Relaxed structures: Pm-3m ScPt(110) on Fd-3m MgAl2O4(110)

3 cells of ScPt(110) on 1 of MgAl2O4(110), with [1-11] along [1-10]; the film is strained by +0.3% and +0.3% in the plane and −0.1% along its normal. The learned potential PET-MAD placed the film on the substrate, for up to three pairs of terminations. DFT then relaxed up to 6 Å on each side of the interface, with the rest of the substrate held and the rest of the film rigid, and the same atoms of each slab alone.

The interface (28 Al, 14 Mg, 56 O, 15 Pt and 15 Sc atoms), relaxed in r2SCAN+rVV10:
128
Lattice="5.7005 0 0 0 8.0617 0 0 0 44.8" pbc="T T F"
O 3.697 4.549 6.894
O 2.929 1.198 7.099
Al 3.006 3.001 7.227
Mg 5.477 4.125 8.146
Mg 2.95 5.984 8.093
O 1.476 2.97 8.157
O 1.402 7.169 8.302
Al 1.571 0.89 8.373
O 4.378 7.204 8.41
Al 4.166 0.88 8.515
O 4.21 2.736 8.558
O 0.067 0.906 9.434
Al 0.059 6.991 9.586
O 2.78 1.151 9.716
O 2.862 4.902 9.841
O 0.004 5.119 9.814
Al 2.868 3.035 9.861
Mg 0.008 1.99 11.098
Al 1.419 5.048 11.121
Al 4.286 5.063 11.135
O 1.259 6.923 11.126
O 4.456 6.942 11.146
O 1.563 3.14 11.155
O 4.139 3.13 11.207
Mg 2.849 7.974 11.201
O 2.85 4.93 12.409
O 0 5.147 12.409
Al 2.85 3.023 12.562
Al 0 7.054 12.562
O 0 0.899 12.716
O 2.85 1.116 12.716
Al 1.425 1.008 13.987
Al 4.275 1.008 13.987
O 1.578 2.915 13.987
O 4.122 2.915 13.987
Mg 0 4.031 13.987
Mg 2.85 6.046 13.987
O 1.272 7.162 13.987
O 4.429 7.162 13.987
O 0 0.899 15.259
O 2.85 1.116 15.259
Al 2.85 3.023 15.412
Al 0 7.054 15.412
O 2.85 4.93 15.566
O 0 5.147 15.566
Mg 2.85 0 16.838
Mg 0 2.015 16.838
O 1.578 3.131 16.838
O 4.122 3.131 16.838
Al 1.425 5.039 16.838
Al 4.275 5.039 16.838
O 1.272 6.946 16.838
O 4.429 6.946 16.838
O 2.85 4.93 18.109
O 0 5.147 18.109
Al 2.85 3.023 18.263
Al 0 7.054 18.263
O 0 0.899 18.416
O 2.85 1.116 18.416
Al 1.425 1.008 19.688
Al 4.275 1.008 19.688
O 1.578 2.915 19.688
O 4.122 2.915 19.688
Mg 0 4.031 19.688
Mg 2.85 6.046 19.688
O 1.272 7.162 19.688
O 4.429 7.162 19.688
O 0 0.899 20.96
O 2.85 1.116 20.96
Al 2.85 3.023 21.113
Al 0 7.054 21.113
O 2.85 4.93 21.266
O 0 5.147 21.266
O 1.579 3.137 22.529
O 4.135 3.146 22.536
Al 1.421 5.048 22.538
Al 4.284 5.044 22.545
O 1.254 6.941 22.523
O 4.446 6.931 22.533
Mg 2.855 7.999 22.491
Mg 0.001 2.019 22.551
O 2.846 4.921 23.822
O 0.006 5.111 23.845
Al 2.861 3.059 23.92
O 2.905 1.183 23.981
Al 5.689 6.997 24.046
O 5.676 0.964 24.209
Al 1.544 0.9 25.202
Al 4.189 0.904 25.245
O 1.346 7.233 25.223
O 1.503 2.725 25.343
O 4.354 7.184 25.279
Mg 2.813 6.055 25.437
O 4.109 2.997 25.506
Mg 0.135 4.136 25.536
O 2.907 0.995 26.56
O 1.87 4.798 26.629
Al 2.678 3.085 26.707
Sc 3.256 0.241 28.44
Sc 1.487 5.442 28.48
Pt 0.456 0.104 28.897
Sc 5.284 2.796 28.875
Pt 4.327 5.524 28.862
Pt 2.441 2.837 29.115
Pt 2.417 6.84 30.967
Sc 5.253 6.833 30.966
Sc 1.413 1.367 31.069
Pt 4.218 1.465 31.071
Pt 0.601 4.127 31.075
Sc 3.414 4.241 31.068
Pt 0.508 0.116 33.329
Sc 3.358 0.116 33.329
Pt 2.408 2.803 33.329
Sc 5.258 2.803 33.329
Sc 1.458 5.49 33.329
Pt 4.308 5.49 33.329
Sc 1.459 1.458 35.614
Sc 3.359 4.145 35.614
Sc 5.259 6.832 35.614
Pt 4.309 1.458 35.655
Pt 0.509 4.145 35.655
Pt 2.409 6.832 35.655
Pt 0.507 0.115 37.699
Pt 2.407 2.803 37.699
Pt 4.307 5.49 37.699
Sc 3.356 0.119 37.949
Sc 5.256 2.806 37.949
Sc 1.456 5.494 37.949

The strained slab of Pm-3m ScPt(110) alone (15 Pt and 15 Sc atoms), relaxed in r2SCAN+rVV10:
30
Lattice="5.7005 0 0 0 8.0617 0 0 0 22.4" pbc="T T F"
Sc 3.404 0.094 6.579
Sc 5.304 2.781 6.579
Sc 1.504 5.468 6.579
Pt 0.554 0.089 6.83
Pt 2.454 2.777 6.83
Pt 4.355 5.464 6.83
Sc 1.506 1.433 8.915
Pt 4.358 1.434 8.871
Pt 0.558 4.121 8.871
Sc 3.406 4.12 8.915
Pt 2.458 6.808 8.871
Sc 5.306 6.808 8.915
Pt 0.553 0.093 11.2
Sc 3.403 0.093 11.2
Pt 2.453 2.781 11.2
Sc 5.303 2.781 11.2
Sc 1.503 5.468 11.2
Pt 4.353 5.468 11.2
Sc 1.504 1.436 13.486
Pt 4.354 1.435 13.526
Pt 0.554 4.122 13.526
Sc 3.404 4.123 13.486
Pt 2.454 6.81 13.526
Sc 5.304 6.81 13.486
Pt 0.551 0.093 15.57
Pt 2.452 2.78 15.57
Pt 4.352 5.467 15.57
Sc 3.401 0.097 15.821
Sc 5.301 2.784 15.821
Sc 1.501 5.471 15.821
